Relaxed surfaces of Rb2SnTe4 (Pnma)

Miller indices refer to the conventional cell with roughly a = 12.2 Å, b = 11.8 Å, c = 7.5 Å. A slab's termination, or an adsorbate's site, needn't be the most stable one. Unless it was free, the lattice is the bulk crystal's, which may come from another functional.

A (100) slab (8 Rb, 4 Sn and 16 Te atoms), relaxed in r2SCAN+rVV10:
28
Lattice="7.5393 0 0 0 11.785 0 0 0 27.7398" pbc="T T F"
Te 5.261 2.946 7.93
Rb 6.765 6.094 9.031
Rb 6.765 11.584 9.031
Te 0.901 2.946 9.662
Te 3.136 6.718 9.869
Te 3.136 10.96 9.869
Sn 3.604 2.946 10.041
Sn 3.849 8.839 11.553
Te 4.5 0.822 11.751
Te 4.5 5.07 11.751
Te 6.491 8.839 12.25
Rb 0.894 0.616 12.631
Rb 0.894 5.276 12.631
Te 2.072 8.839 13.724
Te 5.841 2.946 14.015
Rb 4.663 6.509 15.109
Rb 4.663 11.169 15.109
Te 2.721 2.946 15.49
Te 0.73 6.715 15.989
Te 0.73 10.963 15.989
Sn 0.079 2.946 16.187
Sn 7.374 8.839 17.699
Te 6.905 0.825 17.871
Te 6.905 5.067 17.871
Te 4.671 8.839 18.078
Rb 2.996 0.201 18.708
Rb 2.996 5.691 18.708
Te 1.492 8.839 19.81

A (100) slab (8 Rb, 4 Sn and 16 Te atoms), relaxed in r2SCAN+rVV10:
28
Lattice="7.5393 0 0 0 11.785 0 0 0 26.8471" pbc="T T F"
Sn 0.437 8.839 7.477
Te 6.194 6.557 8.015
Te 6.194 11.12 8.015
Te 4.639 8.839 8.913
Rb 2.595 0.587 9.146
Rb 2.595 5.306 9.146
Te 1.714 8.839 10.098
Te 5.184 2.946 10.412
Rb 6.691 6.407 11.632
Rb 6.691 11.271 11.632
Te 0.996 2.946 12.013
Te 3.088 6.729 12.491
Te 3.088 10.949 12.491
Sn 3.662 2.946 12.654
Sn 3.877 8.839 14.193
Te 4.451 0.836 14.356
Te 4.451 5.056 14.356
Te 6.543 8.839 14.834
Rb 0.848 0.514 15.215
Rb 0.848 5.378 15.215
Te 2.355 8.839 16.435
Te 5.825 2.946 16.749
Rb 4.944 6.479 17.701
Rb 4.944 11.198 17.701
Te 2.9 2.946 17.934
Te 1.345 0.665 18.832
Te 1.345 5.228 18.832
Sn 7.103 2.946 19.37

A (101) slab (16 Rb, 8 Sn and 32 Te atoms), relaxed in r2SCAN+rVV10:
56
Lattice="11.785 0 0 0 14.4371 0 0 0 28.4372" pbc="T T F"
Te 2.946 2.391 8.016
Te 2.946 8.013 7.994
Rb 0.333 12.64 8.368
Rb 5.56 12.64 8.368
Rb 0.696 5.191 9.354
Rb 5.197 5.191 9.354
Te 6.669 1.614 9.843
Te 11.008 1.614 9.843
Te 8.839 12.152 9.916
Sn 2.946 1.495 10.529
Sn 2.946 8.665 10.583
Te 8.839 5.317 10.781
Te 2.946 13.216 10.825
Te 6.707 8.16 11.227
Te 10.971 8.16 11.227
Te 0.827 10.447 11.206
Te 5.066 10.447 11.206
Sn 8.839 2.618 11.313
Sn 8.839 9.938 11.477
Te 0.783 2.444 12.071
Te 5.11 2.444 12.071
Te 2.946 6.637 12.413
Rb 6.539 13.461 12.656
Rb 11.139 13.461 12.656
Rb 6.597 5.339 13.841
Rb 11.081 5.339 13.841
Te 8.839 1.868 13.925
Te 8.839 10.822 14.12
Te 2.946 3.615 14.318
Te 2.946 12.569 14.512
Rb 0.704 9.098 14.596
Rb 5.188 9.098 14.596
Rb 0.646 0.976 15.781
Rb 5.246 0.976 15.781
Te 8.839 7.8 16.024
Te 6.675 11.993 16.366
Te 11.002 11.993 16.366
Sn 2.946 4.499 16.96
Sn 2.946 11.82 17.124
Te 6.719 3.99 17.232
Te 10.958 3.99 17.232
Te 0.814 6.277 17.21
Te 5.078 6.277 17.21
Te 8.839 1.221 17.612
Te 2.946 9.121 17.656
Sn 8.839 5.773 17.854
Sn 8.839 12.943 17.908
Te 2.946 2.285 18.521
Te 0.777 12.824 18.595
Te 5.116 12.824 18.595
Rb 6.589 9.246 19.083
Rb 11.089 9.246 19.083
Rb 6.225 1.797 20.07
Rb 11.452 1.797 20.07
Te 8.839 6.424 20.443
Te 8.839 12.046 20.421

A (001) slab (16 Rb, 8 Sn and 32 Te atoms), relaxed in r2SCAN+rVV10:
56
Lattice="11.785 0 0 0 12.3122 0 0 0 33.0616" pbc="T T F"
Rb 0.145 1.324 7.985
Rb 5.747 1.324 7.985
Te 2.946 11.385 8.08
Te 8.839 2.815 9.125
Te 6.74 11.264 10.417
Te 10.937 11.264 10.417
Sn 2.946 11.608 10.765
Sn 8.839 0.741 10.948
Te 0.797 0.942 11.625
Te 5.095 0.942 11.625
Rb 6.642 4.43 11.787
Rb 11.035 4.43 11.787
Te 8.839 7.522 12.036
Te 2.946 9.543 12.574
Te 2.946 3.392 12.68
Te 8.839 1.554 13.555
Te 0.813 7.11 13.858
Te 5.079 7.11 13.858
Rb 6.465 10.52 13.9
Rb 11.213 10.52 13.9
Sn 2.946 5.432 14.61
Sn 8.839 6.879 14.629
Te 6.647 5.291 15.403
Te 11.03 5.291 15.403
Rb 0.672 1.847 15.471
Rb 5.22 1.847 15.471
Te 2.946 10.857 15.79
Te 8.839 9.049 16.296
Te 8.839 2.893 16.766
Te 2.946 4.701 17.272
Rb 0.672 8.003 17.591
Rb 5.22 8.003 17.591
Te 6.647 11.447 17.659
Te 11.03 11.447 17.659
Sn 8.839 0.723 18.432
Sn 2.946 11.588 18.452
Te 0.813 0.954 19.204
Te 5.079 0.954 19.204
Rb 6.465 4.364 19.161
Rb 11.213 4.364 19.161
Te 8.839 7.71 19.507
Te 2.946 9.548 20.382
Te 2.946 3.387 20.488
Te 8.839 1.366 21.025
Rb 6.642 10.586 21.275
Rb 11.035 10.586 21.275
Te 0.797 7.098 21.436
Te 5.095 7.098 21.436
Sn 8.839 6.897 22.113
Sn 2.946 5.451 22.297
Te 6.74 5.108 22.644
Te 10.937 5.108 22.644
Te 8.839 8.971 23.937
Te 2.946 5.229 24.981
Rb 0.145 7.48 25.077
Rb 5.747 7.48 25.077

A (011) slab (16 Rb, 8 Sn and 32 Te atoms), relaxed in r2SCAN+rVV10 with the first 20 atoms held:
56
Lattice="12.3122 0 0 0 13.9903 0 0 0 28.9794" pbc="T T F"
Te 5.213 4.693 12.352
Te 0.943 11.688 12.352
Sn 6.839 2.436 12.83
Sn 11.63 9.431 12.83
Rb 10.529 0.057 13.452
Rb 7.939 7.052 13.452
Te 8.998 3.365 14.282
Te 11.369 5.94 14.301
Te 9.47 10.36 14.282
Te 7.099 12.935 14.301
Te 5.213 1.055 14.679
Te 2.842 3.63 14.697
Te 0.943 8.05 14.679
Te 3.314 10.626 14.697
Rb 4.373 6.938 15.527
Rb 1.783 13.933 15.527
Sn 0.683 4.559 16.15
Sn 5.474 11.555 16.15
Te 11.369 2.302 16.628
Te 7.099 9.297 16.628
Te 0.241 2.307 7.575
Te 2.952 6.106 8.015
Te 3.175 13.17 8.402
Te 0.404 4.873 8.517
Rb 4.382 2.708 9.11
Rb 1.774 9.779 9.157
Sn 5.21 7.379 9.252
Sn 1.151 0.498 9.599
Te 6.958 5.279 10.236
Te 11.51 12.454 10.258
Te 7.493 0.893 10.718
Te 10.984 7.974 10.66
Rb 10.389 3.385 10.83
Rb 8.052 10.675 10.888
Te 4.699 8.738 11.591
Rb 1.81 5.865 11.74
Rb 4.372 12.842 11.785
Te 1.567 1.845 11.922
Te 7.724 5.15 17.058
Rb 7.966 1.131 17.239
Rb 10.528 8.143 17.194
Te 10.856 12.247 17.389
Rb 4.233 3.61 18.149
Rb 1.896 10.311 18.091
Te 1.337 6.102 18.262
Te 4.827 13.011 18.319
Te 0.802 1.716 18.743
Te 5.354 8.531 18.722
Sn 7.307 6.497 19.381
Sn 11.366 13.606 19.728
Rb 7.93 11.207 19.822
Rb 10.538 4.287 19.869
Te 6.56 2.122 20.463
Te 9.331 7.815 20.578
Te 9.109 0.889 20.965
Te 6.397 4.688 21.405

A (301) slab (24 Rb, 12 Sn and 48 Te atoms), relaxed in r2SCAN+rVV10 with the first 36 atoms held:
84
Lattice="11.785 0 0 0 25.7518 0 0 0 29.6677" pbc="T T F"
Te 2.946 5.039 12.305
Te 0.787 9.744 12.405
Te 5.105 9.744 12.405
Te 8.839 12.73 12.942
Te 2.946 0.513 13.121
Te 6.68 3.499 13.658
Te 10.998 3.499 13.658
Te 8.839 8.204 13.758
Sn 2.946 3.06 14.193
Rb 0.607 21.091 14.195
Rb 5.285 21.091 14.195
Sn 2.946 15.785 14.275
Te 6.68 15.097 14.354
Te 10.998 15.097 14.354
Te 8.839 22.728 14.509
Rb 6.5 25.64 14.667
Rb 11.178 25.64 14.667
Te 8.839 19.249 14.755
Te 2.946 13.125 14.913
Rb 0.607 6.734 15.001
Rb 5.285 6.734 15.001
Te 2.946 9.645 15.159
Te 0.787 17.277 15.314
Te 5.105 17.277 15.314
Sn 8.839 16.588 15.392
Sn 8.839 3.562 15.474
Rb 6.5 11.283 15.473
Rb 11.178 11.283 15.473
Te 2.946 24.169 15.91
Te 0.787 3.122 16.01
Te 5.105 3.122 16.01
Te 8.839 6.108 16.547
Te 2.946 19.643 16.726
Te 6.68 22.629 17.262
Te 10.998 22.629 17.262
Te 8.839 1.582 17.362
Te 2.946 24.337 8.255
Te 2.946 11.726 8.97
Te 2.946 7.052 9.603
Rb 0.522 0.817 10.011
Rb 5.371 0.817 10.011
Te 6.689 10.027 10.091
Te 10.988 10.027 10.091
Sn 2.946 22.793 10.442
Sn 2.946 9.598 10.55
Te 6.704 21.954 10.715
Te 10.973 21.954 10.715
Te 2.946 20.124 11.027
Rb 6.199 6.538 11.185
Rb 11.479 6.538 11.185
Rb 0.674 13.265 11.431
Rb 5.218 13.265 11.431
Te 8.839 0.313 11.531
Te 2.946 16.252 11.574
Sn 8.839 23.36 11.817
Sn 8.839 10.181 11.88
Rb 6.059 18.166 11.857
Rb 11.618 18.166 11.857
Te 0.828 23.797 12.055
Te 5.065 23.797 12.055
Te 6.72 8.577 17.613
Te 10.957 8.577 17.613
Rb 0.167 14.208 17.811
Rb 5.726 14.208 17.811
Sn 2.946 22.193 17.788
Sn 2.946 9.013 17.851
Te 2.946 6.309 18.136
Te 8.839 16.122 18.094
Rb 6.567 19.109 18.237
Rb 11.111 19.109 18.237
Rb 0.306 0.083 18.482
Rb 5.586 0.083 18.482
Te 8.839 12.25 18.64
Te 0.812 10.42 18.952
Te 5.081 10.42 18.952
Sn 8.839 22.775 19.118
Sn 8.839 9.581 19.225
Te 0.797 22.346 19.577
Te 5.096 22.346 19.577
Rb 6.414 5.805 19.657
Rb 11.264 5.805 19.657
Te 8.839 25.322 20.065
Te 8.839 20.647 20.698
Te 8.839 8.037 21.412

A (210) slab (16 Rb, 8 Sn and 32 Te atoms), relaxed in r2SCAN+rVV10 with the first 20 atoms held:
56
Lattice="7.5393 0 0 0 26.5921 0 0 0 26.4178" pbc="T T F"
Rb 6.696 6.587 11.241
Rb 4.613 19.883 11.241
Rb 2.926 13.009 11.674
Rb 0.843 26.305 11.674
Te 3.042 6.357 12.069
Te 0.728 19.653 12.069
Te 4.497 4.089 13.011
Te 6.812 17.385 13.011
Rb 6.696 10.733 13.406
Rb 4.613 24.029 13.406
Rb 0.843 3.859 13.84
Rb 2.926 17.155 13.84
Te 5.901 1.077 14.114
Te 3.042 10.185 14.068
Te 5.408 14.373 14.114
Te 0.728 23.481 14.068
Sn 3.855 7.518 14.509
Sn 7.454 20.814 14.509
Te 6.497 7.189 15.14
Te 4.812 20.485 15.14
Rb 6.87 0.881 8.047
Rb 4.439 14.177 8.047
Rb 3.139 7.065 8.527
Te 0.46 12.845 8.495
Rb 0.631 20.361 8.527
Te 3.309 26.142 8.495
Te 5.339 4.159 8.625
Te 5.97 17.455 8.625
Sn 0.073 9.96 8.752
Sn 3.696 23.256 8.752
Te 1.051 3.365 10.059
Te 2.718 16.661 10.059
Te 5.182 9.791 10.218
Te 6.127 23.088 10.218
Sn 3.727 3.003 10.488
Sn 0.043 16.299 10.488
Te 4.561 0.301 10.869
Te 6.748 13.597 10.869
Te 1.801 9.478 11.004
Te 1.969 22.774 11.004
Te 2.67 0.466 14.815
Te 1.1 13.762 14.815
Sn 0.187 0.2 16.027
Sn 3.583 13.496 16.027
Te 2.08 6.644 16.425
Te 1.689 19.941 16.425
Te 4.262 10.814 16.585
Te 7.047 24.11 16.585
Rb 4.801 3.766 16.772
Rb 6.508 17.062 16.772
Rb 0.626 10.032 16.997
Rb 3.144 23.328 16.997
Te 1.094 3.844 17.479
Te 2.676 17.14 17.479
Te 7.401 1.511 18.431
Te 3.908 14.807 18.431

A (210) slab (16 Rb, 8 Sn and 32 Te atoms), relaxed in r2SCAN+rVV10 with the first 20 atoms held:
56
Lattice="7.5393 0 0 0 26.5921 0 0 0 26.4178" pbc="T T F"
Rb 6.696 6.587 11.241
Rb 4.613 19.883 11.241
Rb 2.926 13.009 11.674
Rb 0.843 26.305 11.674
Te 3.042 6.357 12.069
Te 0.728 19.653 12.069
Te 4.497 4.089 13.011
Te 6.812 17.385 13.011
Rb 6.696 10.733 13.406
Rb 4.613 24.029 13.406
Rb 0.843 3.859 13.84
Rb 2.926 17.155 13.84
Te 5.901 1.077 14.114
Te 3.042 10.185 14.068
Te 5.408 14.373 14.114
Te 0.728 23.481 14.068
Sn 3.855 7.518 14.509
Sn 7.454 20.814 14.509
Te 6.497 7.189 15.14
Te 4.812 20.485 15.14
Rb 6.923 0.913 8.023
Rb 4.386 14.209 8.023
Te 0.374 12.916 8.413
Te 3.396 26.212 8.413
Rb 3.007 6.902 8.518
Rb 0.762 20.198 8.518
Te 5.369 4.164 8.617
Sn 7.52 10.031 8.562
Te 5.94 17.46 8.617
Sn 3.789 23.327 8.562
Te 1.089 3.38 10.039
Te 2.68 16.676 10.039
Te 5.165 9.79 10.194
Te 6.144 23.086 10.194
Sn 3.76 3.004 10.484
Sn 0.009 16.3 10.484
Te 1.716 9.506 10.824
Te 2.053 22.802 10.824
Te 4.577 0.297 10.854
Te 6.732 13.593 10.854
Te 2.755 0.362 15.069
Te 1.014 13.658 15.069
Sn 0.181 0.196 16.021
Sn 3.588 13.492 16.021
Te 2.119 6.628 16.448
Te 1.651 19.924 16.448
Te 4.292 10.786 16.526
Te 7.017 24.082 16.526
Rb 4.528 3.549 16.745
Rb 6.781 16.845 16.745
Rb 0.652 10.027 17.007
Rb 3.117 23.323 17.007
Te 0.808 3.818 17.466
Te 2.962 17.114 17.466
Te 7.245 1.466 18.443
Te 4.064 14.762 18.443
